Relaxed structures: I-4 ZnAl2Se4(100) on Amm2 KNbO3(100)

1 cell of ZnAl2Se4(100) on 4 of KNbO3(100), with [010] along [001]; the film is strained by +4.7% and +2.9% in the plane and −4.1% along its normal. The learned potential PET-MAD placed the film on the substrate, for up to three pairs of terminations. DFT then relaxed up to 6 Å on each side of the interface, with the rest of the substrate held and the rest of the film rigid, and the same atoms of each slab alone.

The interface (14 Al, 20 K, 20 Nb, 60 O, 28 Se and 7 Zn atoms), relaxed in r2SCAN+rVV10:
149
Lattice="-4.038 -4.025 0 8.0243 -8.0501 0 0 0 56" pbc="T T F"
K 4.06 -7.989 7.199
K 0.048 -3.964 7.199
O 2.085 -5.952 7.296
O -1.927 -1.927 7.296
Nb 1.958 -6.073 9.05
Nb -2.055 -2.048 9.05
O 4.019 -9.96 9.171
O 2.092 -8.027 9.175
O 6.075 -7.903 9.19
O 4.158 -5.981 9.191
O 0.007 -5.935 9.171
O -1.92 -4.003 9.175
O 2.063 -3.878 9.19
O 0.145 -1.956 9.191
Nb 6.019 -6.039 9.463
Nb 2.007 -2.014 9.463
O 2.047 -9.998 11.304
K -0.022 -8.049 11.257
K 4.008 -8.042 11.284
O -1.965 -5.973 11.304
K -4.034 -4.024 11.257
K -0.004 -4.017 11.284
O 2.06 -5.972 11.361
O -1.952 -1.947 11.361
O 4.057 -10.016 13.304
O 2.033 -7.986 13.304
O 6.058 -7.986 13.304
Nb 1.926 -6.105 13.304
Nb 5.951 -6.105 13.304
O 0.045 -5.991 13.304
O 4.07 -5.991 13.304
O -1.979 -3.961 13.304
O 2.046 -3.961 13.304
Nb -2.086 -2.08 13.304
Nb 1.939 -2.08 13.304
O 0.058 -1.966 13.304
O 2.042 -10.001 15.287
K 3.987 -8.063 15.287
O -1.97 -5.976 15.287
O 2.055 -5.976 15.287
K -0.026 -4.037 15.287
K 4 -4.038 15.287
O -1.957 -1.951 15.287
K -0.013 -0.013 15.287
O 4.057 -10.016 17.27
O 2.033 -7.986 17.27
O 6.058 -7.986 17.27
Nb 1.926 -6.105 17.27
Nb 5.951 -6.105 17.27
O 0.045 -5.991 17.27
O 4.07 -5.991 17.27
O -1.979 -3.961 17.27
O 2.046 -3.961 17.27
Nb -2.086 -2.08 17.27
Nb 1.939 -2.08 17.27
O 0.058 -1.966 17.27
O 2.042 -10.001 19.253
K 3.987 -8.063 19.253
O -1.97 -5.976 19.253
O 2.055 -5.976 19.253
K -0.026 -4.037 19.253
K 4 -4.038 19.253
O -1.957 -1.951 19.253
K -0.013 -0.013 19.253
O 4.057 -10.016 21.235
O 2.033 -7.986 21.235
O 6.058 -7.986 21.235
Nb 1.926 -6.105 21.235
Nb 5.951 -6.105 21.235
O 0.045 -5.991 21.235
O 4.07 -5.991 21.235
O -1.979 -3.961 21.235
O 2.046 -3.961 21.235
Nb -2.086 -2.08 21.235
Nb 1.939 -2.08 21.235
O 0.058 -1.966 21.235
O 2.043 -10 23.202
O -1.966 -5.972 23.196
O 2.06 -5.979 23.238
O -1.959 -1.955 23.241
K 3.998 -8.052 23.282
K -0.018 -8.042 23.253
K -4.034 -4.022 23.253
K -0.014 -4.026 23.282
Nb 6 -10.066 25.08
Nb 1.998 -6.034 25.077
O 4.131 -10.009 25.332
O 2.049 -7.904 25.346
O 0.131 -5.972 25.348
O -1.971 -3.886 25.347
O 6.11 -8.03 25.367
O 4.034 -5.931 25.38
O 2.11 -4.001 25.356
O 0.013 -1.914 25.363
Nb 5.992 -6.071 25.466
Nb 1.97 -2.039 25.465
O 2.102 -9.971 27.23
O -1.945 -5.963 27.227
K 0.033 -7.952 27.273
K -3.995 -4.007 27.318
Se 4.751 -9.826 29.764
Se 4.831 -5.95 29.913
Al 2.849 -9.896 31.07
Zn 6.197 -9.792 31.569
Al 3.447 -6 31.723
Se -1.214 -3.932 32.548
Se 2.721 -3.856 32.499
Se 2.76 -7.997 32.705
Se 6.864 -7.771 32.679
Al -3.195 -3.925 33.948
Al 0.763 -3.864 33.937
Zn 0.692 -7.802 33.993
Se 4.765 -9.905 35.207
Se 4.803 -5.927 35.252
Se 0.884 -1.885 35.312
Se 0.728 -5.799 35.385
Al 2.785 -9.903 36.608
Al 2.81 -5.897 36.601
Zn -1.227 -1.835 36.595
Se -1.21 -3.928 37.913
Se 2.754 -3.837 37.855
Se 2.876 -7.899 37.959
Se 6.778 -7.852 38.01
Zn 0.766 -7.872 39.252
Al -3.221 -3.884 39.258
Al 0.792 -3.865 39.265
Se 4.747 -9.875 40.512
Se 4.821 -5.94 40.57
Se 0.883 -1.861 40.616
Se 0.747 -5.84 40.666
Al 2.785 -9.903 41.922
Al 2.81 -5.897 41.914
Zn -1.227 -1.835 41.908
Se -1.21 -3.928 43.226
Se 2.754 -3.837 43.169
Se 2.876 -7.899 43.273
Se 6.81 -7.859 43.312
Zn 0.733 -7.831 44.545
Al -3.19 -3.896 44.584
Al 0.792 -3.833 44.586
Se 4.684 -9.915 45.821
Se 4.899 -5.875 45.843
Se 0.772 -5.806 46.022
Se 0.851 -1.858 45.975
Al 2.895 -6.494 46.866
Zn 6.69 -9.271 46.97
Al 2.801 -9.965 47.432
Se 2.775 -7.92 48.635
Se 6.853 -7.827 48.758

The strained slab of I-4 ZnAl2Se4(100) alone (14 Al, 28 Se and 7 Zn atoms), relaxed in r2SCAN+rVV10:
49
Lattice="-4.038 -4.025 0 8.0243 -8.0501 0 0 0 32" pbc="T T F"
Se 4.736 -9.936 6.51
Se 4.854 -5.878 6.647
Al 2.86 -9.929 7.841
Zn 6.183 -9.773 8.299
Al 3.424 -5.998 8.406
Se 2.729 -3.862 9.22
Se -1.209 -3.926 9.277
Se 2.786 -7.987 9.431
Se 6.84 -7.781 9.458
Zn 0.708 -7.805 10.712
Al -3.186 -3.934 10.68
Al 0.767 -3.871 10.662
Se 4.773 -9.911 11.934
Se 4.813 -5.923 11.979
Se 0.897 -1.894 12.04
Se 0.737 -5.805 12.109
Al 2.795 -9.904 13.335
Al 2.82 -5.898 13.328
Zn -1.217 -1.836 13.322
Se -1.2 -3.929 14.64
Se 2.764 -3.838 14.582
Se 2.886 -7.9 14.686
Se 6.788 -7.853 14.736
Zn 0.776 -7.873 15.979
Al -3.211 -3.885 15.985
Al 0.802 -3.866 15.992
Se 4.757 -9.876 17.239
Se 4.831 -5.941 17.297
Se 0.893 -1.862 17.343
Se 0.757 -5.84 17.393
Al 2.795 -9.904 18.649
Al 2.82 -5.898 18.642
Zn -1.217 -1.836 18.635
Se 2.764 -3.838 19.895
Se 2.886 -7.9 20
Se 6.82 -7.86 20.04
Se -1.2 -3.929 19.953
Zn 0.743 -7.832 21.272
Al -3.18 -3.897 21.311
Al 0.802 -3.834 21.313
Se 4.694 -9.916 22.547
Se 4.909 -5.876 22.57
Se 0.782 -5.807 22.749
Se 0.861 -1.859 22.702
Al 2.905 -6.495 23.593
Zn 6.7 -9.272 23.697
Al 2.811 -9.966 24.159
Se 2.785 -7.921 25.362
Se 6.863 -7.828 25.485
